Relaxed point defects in YAg2Al3 (P6/mmm)

Each is one defect in a periodic cell, named by the atoms that it adds and removes. Nearby atoms may have rearranged, and its site needn't be the most stable one. Unless it was free, the lattice is the bulk crystal's, which may come from another functional.

One Al vacancy (Ag18Al26Y9), relaxed in r2SCAN:
53
Lattice="0 9.4455 0 8.1801 -4.7228 0 0 0 -13.0276" pbc="T T T"
Ag 5.425 -3.131 -13.011
Ag 2.718 -1.513 -12.997
Ag 2.718 1.516 -12.997
Ag 0.013 3.134 -13.011
Ag 5.425 3.134 -13.011
Ag 0.013 6.314 -13.011
Al 6.808 -2.357 -10.857
Al 4.086 -2.141 -10.857
Al 1.349 2.14 -10.857
Al 4.086 2.144 -10.857
Al 6.808 2.36 -10.857
Al 0.206 4.724 -10.857
Al 5.235 4.724 -10.857
Al 1.349 7.309 -10.857
Ag 5.425 -3.131 -8.702
Ag 2.718 -1.513 -8.716
Ag 2.718 1.516 -8.716
Ag 0.013 3.134 -8.702
Ag 5.425 3.134 -8.702
Ag 0.013 6.314 -8.702
Y 5.489 0.002 -8.562
Y 2.719 4.724 -8.633
Y 8.129 4.724 -8.561
Al 6.809 -2.36 -6.515
Al 2.719 0.002 -6.534
Al 8.179 0.002 -6.516
Al 1.362 2.367 -6.52
Al 4.075 2.367 -6.52
Al 6.809 2.363 -6.515
Al 5.438 4.724 -6.516
Al 1.362 7.082 -6.52
Al 4.075 7.082 -6.52
Ag 2.719 -1.56 -4.343
Ag 8.179 -1.576 -4.343
Y 5.451 0.002 -4.343
Ag 2.719 1.563 -4.343
Ag 8.179 1.579 -4.343
Ag 5.438 3.147 -4.343
Y 2.719 4.724 -4.343
Y 8.166 4.724 -4.343
Ag 5.438 6.302 -4.343
Al 6.809 -2.36 -2.17
Al 2.719 0.002 -2.152
Al 8.179 0.002 -2.169
Al 1.362 2.367 -2.165
Al 4.075 2.367 -2.165
Al 6.809 2.363 -2.17
Al 5.438 4.724 -2.169
Al 1.362 7.082 -2.165
Al 4.075 7.082 -2.165
Y 5.489 0.002 -0.124
Y 2.719 4.724 -0.053
Y 8.129 4.724 -0.124
